Relaxed structures: TiAl(101) on Ta2C(0001) (anti-CdI2 structure)

The metal film is strained to fit the substrate, and the learned potential PET-MAD placed it. DFT then relaxed the substrate's upper half and the film's two nearest planes, with the rest of the film rigid.

The substrate's slab alone (20 C and 40 Ta atoms), relaxed in r2SCAN+rVV10:
60
Lattice="-4.6542 2.6871 0 -7.757 -13.4356 0 0 0 27.8244" pbc="T T F"
Ta -10.858 -9.853 5.5
Ta -7.756 -9.854 5.5
Ta -9.307 -7.166 5.5
Ta -6.204 -7.166 5.5
Ta -7.756 -4.479 5.5
Ta -4.653 -4.479 5.5
Ta -6.204 -1.792 5.5
Ta -3.101 -1.792 5.5
Ta -4.653 0.895 5.5
Ta -1.55 0.895 5.5
C -9.308 -10.749 6.71
C -10.859 -8.062 6.71
C -7.756 -8.062 6.71
C -9.308 -5.375 6.71
C -6.205 -5.375 6.71
C -7.756 -2.688 6.71
C -4.654 -2.688 6.71
C -6.205 0 6.71
C -3.102 0 6.71
C -4.653 2.687 6.71
Ta -7.757 -11.644 7.956
Ta -9.308 -8.957 7.956
Ta -6.206 -8.957 7.956
Ta -7.757 -6.27 7.956
Ta -4.654 -6.27 7.956
Ta -6.206 -3.583 7.956
Ta -3.103 -3.583 7.956
Ta -4.654 -0.896 7.956
Ta -1.551 -0.896 7.956
Ta -3.103 1.791 7.956
Ta -10.855 -9.854 10.429
Ta -7.753 -9.854 10.429
Ta -9.304 -7.167 10.429
Ta -6.201 -7.167 10.429
Ta -7.753 -4.48 10.429
Ta -4.65 -4.479 10.429
Ta -6.201 -1.792 10.429
Ta -3.098 -1.792 10.429
Ta -4.65 0.895 10.429
Ta -1.547 0.895 10.429
C -9.304 -10.75 11.671
C -10.855 -8.062 11.671
C -7.753 -8.062 11.671
C -9.304 -5.375 11.671
C -6.201 -5.375 11.671
C -7.753 -2.688 11.671
C -4.65 -2.688 11.671
C -6.201 -0.001 11.671
C -3.098 -0.001 11.671
C -4.65 2.686 11.671
Ta -7.753 -11.645 12.883
Ta -9.305 -8.958 12.883
Ta -6.202 -8.958 12.883
Ta -7.753 -6.271 12.883
Ta -4.651 -6.271 12.883
Ta -6.202 -3.583 12.883
Ta -3.099 -3.583 12.883
Ta -4.651 -0.896 12.883
Ta -1.548 -0.896 12.883
Ta -3.099 1.791 12.883

The strained film alone (24 Al and 24 Ti atoms), relaxed in r2SCAN+rVV10:
48
Lattice="-4.6542 2.6871 0 -7.757 -13.4356 0 0 0 27.8244" pbc="T T F"
Al -5.766 -9.518 14.932
Al -8.093 -8.174 14.932
Al -3.181 -5.039 14.932
Al -5.508 -3.695 14.932
Al -0.595 -0.56 14.932
Al -2.922 0.783 14.932
Ti -8.213 -11.068 15.046
Ti -10.54 -9.724 15.046
Ti -5.627 -6.59 15.046
Ti -7.954 -5.246 15.046
Ti -3.042 -2.111 15.046
Ti -5.369 -0.767 15.046
Ti -9.018 -12.463 17.334
Ti -11.345 -11.119 17.334
Al -6.563 -10.897 17.303
Al -8.89 -9.553 17.303
Ti -6.433 -7.984 17.334
Ti -8.76 -6.641 17.334
Al -3.977 -6.419 17.303
Al -6.304 -5.075 17.303
Ti -3.847 -3.506 17.334
Ti -6.174 -2.162 17.334
Al -1.392 -1.94 17.303
Al -3.719 -0.597 17.303
Al -7.381 -12.316 19.65
Al -9.708 -10.972 19.65
Ti -7.252 -9.405 19.65
Ti -9.579 -8.061 19.65
Al -4.795 -7.837 19.65
Al -7.122 -6.493 19.65
Ti -4.666 -4.926 19.65
Ti -6.993 -3.582 19.65
Al -2.21 -3.358 19.65
Al -4.537 -2.015 19.65
Ti -2.08 -0.447 19.65
Ti -4.408 0.896 19.65
Ti -8.089 -10.854 21.958
Ti -10.416 -9.51 21.958
Al -5.632 -9.286 21.958
Al -7.959 -7.943 21.958
Ti -5.503 -6.375 21.958
Ti -7.83 -5.032 21.958
Al -3.047 -4.808 21.958
Al -5.374 -3.464 21.958
Ti -2.917 -1.897 21.958
Ti -5.244 -0.553 21.958
Al -0.461 -0.329 21.958
Al -2.788 1.014 21.958
